Relaxed structures from a DFT study of C on In's site at the P core of the 30° Shockley partial in InP (F-43m)

They can include metastable forms and reference structures, such as a clean host or a free molecule. Learned potentials proposed many of the starting structures, and made any amorphous part.

The defect in the perfect supercell (CIn287P288, net moment 1 μB), relaxed in r2SCAN:
576
Lattice="21.7031 -20.4618 0 21.7031 20.4618 0 0 0 16.707" pbc="T T T"
P 21.701 -17.907 -0.001
P 24.125 -14.489 0
In 19.292 -13.65 -0.001
P 19.298 -11.09 0.001
P 26.556 -11.072 -0.001
In 14.471 -10.237 0
In 21.71 -10.233 0.002
P 14.471 -7.678 0
P 21.716 -7.674 0.003
P 28.988 -7.659 0.003
In 9.643 -6.824 -0.001
In 16.883 -6.823 0.003
In 24.13 -6.821 0.004
In 31.396 -6.781 0.046
P 9.642 -4.264 0
P 16.877 -4.263 0.003
P 24.109 -4.263 0.008
P 38.568 -4.251 0.026
In 33.737 -3.47 0.045
In 12.053 -3.408 0.001
In 19.288 -3.408 0.004
In 26.518 -3.408 0.016
P 4.818 -0.851 -0.001
P 26.521 -0.851 0.009
P 33.763 -0.907 0
P 40.98 -0.86 0
P 12.054 -0.849 0.001
P 19.286 -0.849 0
In 7.229 0.006 -0.001
In 14.465 0.007 0.001
In 21.698 0.002 0.003
In 28.931 0.004 0.014
P 7.233 2.566 0.001
P 28.935 2.559 0.004
In 24.111 3.412 -0.001
In 31.354 3.391 0
P 9.645 5.986 0.002
In 33.763 6.809 -0.002
P 12.04 9.389 0.028
P 31.311 -4.238 0.05
In 15.646 6.905 2.028
P 15.607 9.492 1.962
In 18.047 10.257 2.035
P 17.956 12.813 1.961
In 20.408 13.637 2.026
In 20.498 -17.053 2.089
P 20.503 -14.494 2.089
P 27.731 -14.492 2.091
In 15.677 -13.651 2.087
In 22.916 -13.64 2.088
P 15.679 -11.092 2.088
P 22.923 -11.081 2.089
P 30.136 -11.08 2.1
In 10.855 -10.237 2.087
In 18.091 -10.235 2.089
In 25.337 -10.228 2.088
In 32.538 -10.218 2.116
P 10.852 -7.678 2.087
P 18.092 -7.676 2.091
P 25.342 -7.67 2.092
P 32.524 -7.664 2.148
In 13.265 -6.823 2.09
In 20.505 -6.822 2.092
In 27.757 -6.816 2.096
In 34.909 -6.782 2.059
P 6.023 -4.265 2.085
P 13.26 -4.264 2.09
P 20.494 -4.263 2.093
P 27.717 -4.26 2.11
P 34.946 -4.239 2.147
In 8.435 -3.41 2.087
In 15.671 -3.409 2.091
In 22.905 -3.41 2.097
In 30.115 -3.392 2.139
In 37.359 -3.402 2.114
P 1.194 -0.858 2.084
P 22.906 -0.853 2.092
P 8.436 -0.85 2.087
P 15.67 -0.849 2.089
P 30.135 -0.842 2.108
P 37.372 -0.85 2.097
In 3.607 -0.003 2.087
In 10.847 0.008 2.088
In 18.08 0.008 2.088
In 25.317 0.001 2.098
In 32.559 -0.028 2.094
In 39.785 -0.003 2.093
P 32.559 2.534 2.088
P 3.612 2.556 2.088
P 10.849 2.569 2.086
P 18.08 2.568 2.077
P 25.319 2.558 2.088
P 39.789 2.554 2.09
In 6.024 3.411 2.09
In 13.262 3.425 2.086
In 20.494 3.415 2.081
In 27.731 3.411 2.093
In 34.97 3.391 2.085
P 13.259 5.987 2.085
P 20.493 5.973 2.069
P 27.732 5.968 2.085
P 34.97 5.952 2.085
In 8.438 6.825 2.095
In 22.905 6.822 2.077
In 30.148 6.81 2.086
P 22.903 9.38 2.067
P 30.146 9.369 2.083
In 25.315 10.23 2.077
P 25.308 12.788 2.073
In 27.723 13.637 2.083
P 20.478 16.194 2.083
In 22.894 17.044 2.083
P 16.855 6.011 4.12
In 19.276 6.836 4.146
P 19.265 9.396 4.121
In 14.46 10.245 4.124
In 21.682 10.238 4.144
P 14.45 12.801 4.114
P 21.653 12.795 4.118
In 16.863 13.642 4.123
In 24.078 13.638 4.148
P 21.702 -17.906 4.178
In 24.113 -17.052 4.178
P 16.885 -14.496 4.178
P 24.115 -14.494 4.18
In 19.297 -13.642 4.178
In 26.526 -13.641 4.181
P 12.062 -11.092 4.175
P 19.3 -11.084 4.178
P 26.525 -11.084 4.185
In 14.474 -10.236 4.177
In 21.713 -10.231 4.179
In 28.934 -10.23 4.191
P 14.474 -7.676 4.178
P 21.715 -7.672 4.182
P 28.926 -7.672 4.204
In 9.643 -6.825 4.175
In 16.887 -6.822 4.181
In 24.129 -6.821 4.185
In 31.327 -6.811 4.236
P 9.641 -4.265 4.176
P 16.878 -4.263 4.18
P 24.109 -4.263 4.189
P 31.336 -4.255 4.212
P 38.576 -4.264 4.184
In 4.813 -3.415 4.173
In 12.053 -3.409 4.177
In 19.289 -3.409 4.182
In 26.517 -3.409 4.2
In 33.743 -3.394 4.234
P 4.815 -0.856 4.175
P 26.524 -0.852 4.189
P 40.991 -0.854 4.179
P 12.052 -0.849 4.176
P 19.288 -0.849 4.176
P 33.755 -0.844 4.201
In 7.227 -0.002 4.176
In 14.464 0.007 4.176
In 21.701 0.001 4.18
In 28.934 0.007 4.199
In 36.17 0.001 4.188
P 7.23 2.557 4.178
P 14.463 2.567 4.173
P 21.701 2.559 4.17
P 28.937 2.562 4.185
P 36.173 2.557 4.182
In 9.641 3.411 4.178
In 16.867 3.444 4.151
In 24.113 3.411 4.177
In 31.356 3.395 4.181
In 38.586 3.409 4.179
P 9.642 5.969 4.181
P 24.113 5.968 4.166
P 31.355 5.955 4.176
In 12.051 6.826 4.178
In 26.526 6.82 4.173
In 33.766 6.81 4.175
P 12.053 9.383 4.185
P 26.525 9.377 4.166
In 28.94 10.222 4.173
P 28.934 12.782 4.17
P 24.102 16.196 4.17
In 19.283 17.051 4.176
In 21.7 20.46 4.176
In 34.965 -6.821 6.234
P 18.073 2.575 6.242
P 20.486 5.976 6.234
In 15.671 6.826 6.235
In 22.899 6.826 6.247
P 15.67 9.381 6.206
P 22.898 9.384 6.233
In 18.081 10.233 6.227
In 25.311 10.232 6.248
P 18.08 12.789 6.205
P 25.299 12.79 6.239
In 20.49 13.639 6.233
In 20.498 -17.053 6.267
P 20.5 -14.495 6.268
P 27.731 -14.494 6.269
In 15.68 -13.644 6.268
In 22.911 -13.641 6.269
P 15.682 -11.085 6.267
P 22.912 -11.083 6.272
P 30.145 -11.082 6.274
In 18.095 -10.231 6.269
In 25.324 -10.231 6.276
P 10.85 -7.68 6.264
P 18.099 -7.673 6.271
P 25.324 -7.673 6.283
P 32.555 -7.672 6.298
In 13.263 -6.824 6.266
In 20.514 -6.821 6.277
In 27.732 -6.818 6.299
P 6.019 -4.267 6.262
P 13.259 -4.264 6.266
P 20.495 -4.261 6.272
P 27.727 -4.261 6.288
P 34.964 -4.266 6.297
In 8.432 -3.413 6.264
In 15.67 -3.408 6.267
In 22.907 -3.411 6.279
In 30.137 -3.406 6.301
In 37.376 -3.414 6.277
P 1.202 -0.854 6.265
P 8.433 -0.855 6.266
P 22.907 -0.852 6.271
P 37.377 -0.857 6.271
P 15.668 -0.848 6.266
P 30.141 -0.85 6.287
In 3.613 -0.002 6.265
In 10.845 0 6.266
In 18.077 0.013 6.258
In 25.32 0 6.278
In 32.553 -0.002 6.297
In 39.787 -0.002 6.269
P 3.615 2.557 6.267
P 10.846 2.558 6.266
P 25.32 2.558 6.268
P 32.558 2.553 6.279
P 39.789 2.556 6.268
In 6.026 3.41 6.268
In 13.257 3.415 6.264
In 20.489 3.418 6.252
In 27.733 3.411 6.274
In 34.97 3.406 6.273
P 13.259 5.972 6.263
P 27.732 5.968 6.264
P 34.971 5.964 6.268
In 8.439 6.822 6.271
In 30.151 6.803 6.271
P 30.146 9.365 6.264
In 10.853 10.233 6.279
In 32.557 10.222 6.265
In 27.717 13.636 6.253
P 20.491 16.197 6.26
In 22.901 17.05 6.262
P 19.282 -0.843 8.35
P 21.694 2.565 8.344
In 16.875 3.415 8.34
In 24.107 3.416 8.35
P 16.875 5.97 8.325
P 24.106 5.974 8.34
In 19.287 6.82 8.329
In 26.52 6.823 8.348
P 19.295 9.374 8.309
P 26.518 9.381 8.341
In 14.482 10.227 8.307
In 21.702 10.233 8.327
In 28.934 10.225 8.347
P 14.483 12.777 8.298
P 21.699 12.79 8.324
P 28.927 12.785 8.345
In 16.887 13.628 8.306
In 24.108 13.641 8.337
P 21.703 -17.906 8.355
In 24.114 -17.051 8.356
P 16.885 -14.498 8.357
P 24.117 -14.493 8.357
In 19.297 -13.642 8.358
In 26.529 -13.639 8.359
P 12.06 -11.094 8.355
P 19.301 -11.084 8.359
P 26.534 -11.081 8.363
In 14.472 -10.237 8.356
In 21.714 -10.229 8.364
In 28.946 -10.229 8.366
P 14.471 -7.678 8.355
P 21.726 -7.67 8.37
P 28.957 -7.672 8.38
In 9.638 -6.825 8.35
In 16.884 -6.822 8.357
In 24.145 -6.821 8.386
In 31.37 -6.823 8.404
P 9.639 -4.266 8.353
P 16.876 -4.262 8.356
P 24.115 -4.263 8.369
P 31.352 -4.266 8.381
P 38.579 -4.273 8.358
In 4.814 -3.412 8.352
In 12.051 -3.411 8.355
In 19.286 -3.403 8.357
In 26.525 -3.413 8.378
In 33.769 -3.431 8.403
P 4.817 -0.853 8.355
P 12.05 -0.851 8.356
P 26.528 -0.855 8.369
P 33.766 -0.873 8.378
P 40.992 -0.858 8.354
In 7.229 0 8.355
In 14.461 0.005 8.355
In 21.696 0.006 8.354
In 28.94 0 8.376
In 36.174 -0.01 8.364
P 36.175 2.548 8.36
P 7.231 2.559 8.356
P 14.462 2.564 8.354
P 28.939 2.556 8.365
In 9.643 3.414 8.356
In 31.361 3.38 8.382
In 38.585 3.405 8.358
P 31.356 5.944 8.364
P 9.647 5.971 8.356
In 12.058 6.829 8.354
In 33.764 6.808 8.36
P 12.064 9.384 8.36
P 24.105 16.199 8.352
In 19.284 17.045 8.351
In 21.699 20.46 8.354
In 20.497 -17.054 10.444
P 20.505 -14.495 10.446
P 27.737 -14.489 10.446
In 15.676 -13.655 10.447
In 22.918 -13.637 10.448
P 15.678 -11.095 10.445
In 18.089 -10.236 10.447
P 10.848 -7.678 10.439
P 18.09 -7.676 10.447
In 13.261 -6.824 10.442
In 20.503 -6.82 10.45
P 6.023 -4.264 10.441
P 13.258 -4.265 10.443
P 20.492 -4.26 10.446
In 8.434 -3.41 10.442
In 15.669 -3.409 10.444
P 1.197 -0.854 10.445
P 8.435 -0.85 10.444
P 37.376 -0.869 10.448
P 15.669 -0.85 10.443
P 22.902 -0.849 10.444
In 3.61 0 10.444
In 10.846 0.006 10.445
In 18.079 0.008 10.441
In 25.313 0.004 10.449
In 39.784 -0.01 10.442
P 39.79 2.549 10.445
P 3.615 2.559 10.445
P 10.848 2.566 10.446
P 18.077 2.567 10.435
P 25.314 2.561 10.44
In 6.027 3.415 10.445
In 13.258 3.424 10.443
In 20.49 3.417 10.435
In 27.726 3.412 10.447
P 34.969 5.944 10.448
P 13.261 5.982 10.445
P 20.489 5.974 10.425
P 27.727 5.969 10.437
In 8.445 6.83 10.444
In 15.675 6.826 10.418
In 22.901 6.825 10.43
In 30.143 6.812 10.443
P 15.688 9.372 10.387
P 22.901 9.383 10.424
P 30.142 9.371 10.437
In 18.091 10.226 10.396
In 25.313 10.233 10.431
In 32.554 10.225 10.441
P 18.096 12.777 10.387
P 25.309 12.791 10.432
In 20.492 13.637 10.416
In 27.723 13.638 10.437
P 20.483 16.194 10.443
In 22.894 17.05 10.441
P 22.929 -11.078 10.452
P 30.156 -11.076 10.45
In 25.345 -10.223 10.458
P 25.381 -7.665 10.474
P 32.62 -7.667 10.468
In 35.081 -6.903 10.474
In 27.815 -6.823 10.505
P 27.736 -4.266 10.467
P 34.981 -4.328 10.466
In 22.904 -3.407 10.452
In 30.141 -3.411 10.458
In 37.371 -3.427 10.454
P 30.147 -0.858 10.466
In 32.584 -0.081 10.503
P 32.568 2.494 10.47
In 34.968 3.382 10.455
In 10.864 10.242 10.456
In 14.512 10.352 12.438
In 16.78 13.56 12.438
P 21.701 -17.909 12.533
In 24.114 -17.047 12.535
P 16.88 -14.517 12.534
P 24.13 -14.487 12.536
In 19.291 -13.653 12.534
In 26.544 -13.625 12.538
P 12.058 -11.094 12.529
P 19.297 -11.092 12.534
P 26.569 -11.064 12.544
In 14.47 -10.238 12.531
In 21.71 -10.233 12.536
P 14.469 -7.678 12.531
P 21.716 -7.673 12.537
In 9.642 -6.824 12.529
In 16.881 -6.823 12.534
In 24.131 -6.821 12.541
P 9.641 -4.264 12.53
P 16.876 -4.263 12.533
P 24.112 -4.262 12.539
P 38.561 -4.327 12.524
In 4.816 -3.409 12.529
In 12.053 -3.409 12.532
In 19.286 -3.407 12.535
In 26.521 -3.406 12.546
P 40.979 -0.873 12.532
P 4.82 -0.849 12.531
P 12.053 -0.85 12.532
P 19.284 -0.848 12.531
P 26.519 -0.85 12.538
In 36.162 -0.059 12.549
In 7.231 0.008 12.533
In 14.464 0.006 12.531
In 21.696 0.004 12.532
In 28.93 0 12.544
In 43.391 -0.007 12.534
P 36.168 2.507 12.541
P 7.238 2.569 12.533
P 14.465 2.565 12.529
P 21.696 2.562 12.524
P 28.934 2.556 12.534
In 9.647 3.43 12.535
In 16.874 3.426 12.526
In 24.108 3.414 12.528
In 31.353 3.39 12.537
In 38.575 3.382 12.536
P 9.658 5.993 12.533
P 16.871 5.985 12.519
P 24.109 5.971 12.519
P 31.351 5.95 12.53
In 19.285 6.831 12.514
In 26.521 6.822 12.525
In 33.761 6.808 12.531
In 12.065 6.861 12.533
P 12.11 9.421 12.525
P 19.279 9.387 12.506
P 26.522 9.38 12.521
In 21.691 10.233 12.513
In 28.935 10.226 12.526
P 21.685 12.791 12.517
P 28.932 12.785 12.526
In 24.099 13.641 12.523
P 24.107 16.199 12.527
In 19.257 17.031 12.531
In 28.986 -10.204 12.551
P 29.096 -7.648 12.597
In 31.557 -6.778 12.613
P 31.329 -4.25 12.567
In 33.788 -3.624 12.611
P 33.789 -1.014 12.595
P 14.383 12.849 12.661
In 20.473 -17.082 14.619
P 20.493 -14.517 14.62
P 27.78 -14.447 14.622
In 15.675 -13.654 14.619
In 22.906 -13.65 14.621
P 15.677 -11.094 14.619
P 22.92 -11.088 14.622
P 30.271 -10.968 14.626
In 18.089 -10.236 14.62
In 25.334 -10.23 14.623
P 10.85 -7.678 14.617
P 18.091 -7.677 14.621
P 25.351 -7.671 14.625
In 13.262 -6.823 14.62
In 20.503 -6.821 14.623
In 27.768 -6.819 14.625
P 6.023 -4.264 14.617
P 13.259 -4.264 14.62
P 20.493 -4.262 14.623
P 27.723 -4.262 14.636
In 37.297 -3.623 14.629
In 8.435 -3.409 14.618
In 15.67 -3.408 14.621
In 22.904 -3.409 14.626
P 37.312 -1.014 14.624
P 22.903 -0.851 14.621
P 1.204 -0.849 14.618
P 8.437 -0.85 14.62
P 15.67 -0.849 14.62
P 30.136 -0.849 14.634
In 39.728 -0.081 14.617
In 3.617 0.012 14.618
In 10.848 0.007 14.62
In 18.08 0.009 14.62
In 25.314 0.003 14.627
In 32.563 -0.041 14.623
P 32.56 2.522 14.621
P 39.764 2.495 14.62
P 3.632 2.575 14.62
P 10.85 2.567 14.62
P 18.079 2.568 14.614
P 25.316 2.56 14.617
In 6.046 3.446 14.62
In 13.261 3.423 14.616
In 20.492 3.416 14.613
In 27.728 3.41 14.621
In 34.967 3.388 14.62
P 34.968 5.949 14.618
P 13.262 5.983 14.615
P 20.492 5.973 14.602
P 27.73 5.968 14.614
In 22.904 6.823 14.608
In 30.145 6.81 14.617
In 8.494 6.906 14.619
In 15.664 6.863 14.602
P 15.651 9.422 14.555
P 22.903 9.38 14.601
P 30.144 9.37 14.614
In 18.068 10.244 14.596
In 25.314 10.231 14.609
In 32.555 10.224 14.617
In 11.024 10.377 14.63
P 18.037 12.797 14.554
P 25.309 12.789 14.611
In 20.456 13.638 14.6
In 27.723 13.639 14.615
P 20.486 16.196 14.613
In 22.899 17.053 14.613
In 30.125 -3.401 14.656
P 33.008 -7.406 14.796
P 34.864 -4.781 14.794
C 34.621 -6.577 15.21
P 14.091 13.055 16.391
In 14.371 10.375 16.55
In 16.71 13.683 16.549
In 24.114 -17.049 16.705
P 16.882 -14.512 16.705
In 26.539 -13.631 16.705
P 12.06 -11.093 16.705
In 28.971 -10.215 16.701
In 4.815 -3.411 16.704
In 36.168 -0.041 16.699
In 43.395 -0.003 16.703
P 36.171 2.522 16.703
P 14.464 2.567 16.705
P 21.7 2.56 16.701
In 9.643 3.424 16.705
In 16.872 3.431 16.7
In 38.579 3.389 16.704
P 16.87 5.993 16.684
P 24.112 5.969 16.697
P 31.353 5.951 16.704
In 12.057 6.826 16.702
In 19.287 6.83 16.688
In 26.525 6.82 16.702
P 19.281 9.386 16.679
P 26.524 9.378 16.697
In 21.693 10.231 16.687
In 28.938 10.225 16.702
P 21.677 12.789 16.682
P 28.934 12.785 16.702
In 24.093 13.64 16.696
P 24.104 16.198 16.702
In 19.288 17.049 16.7
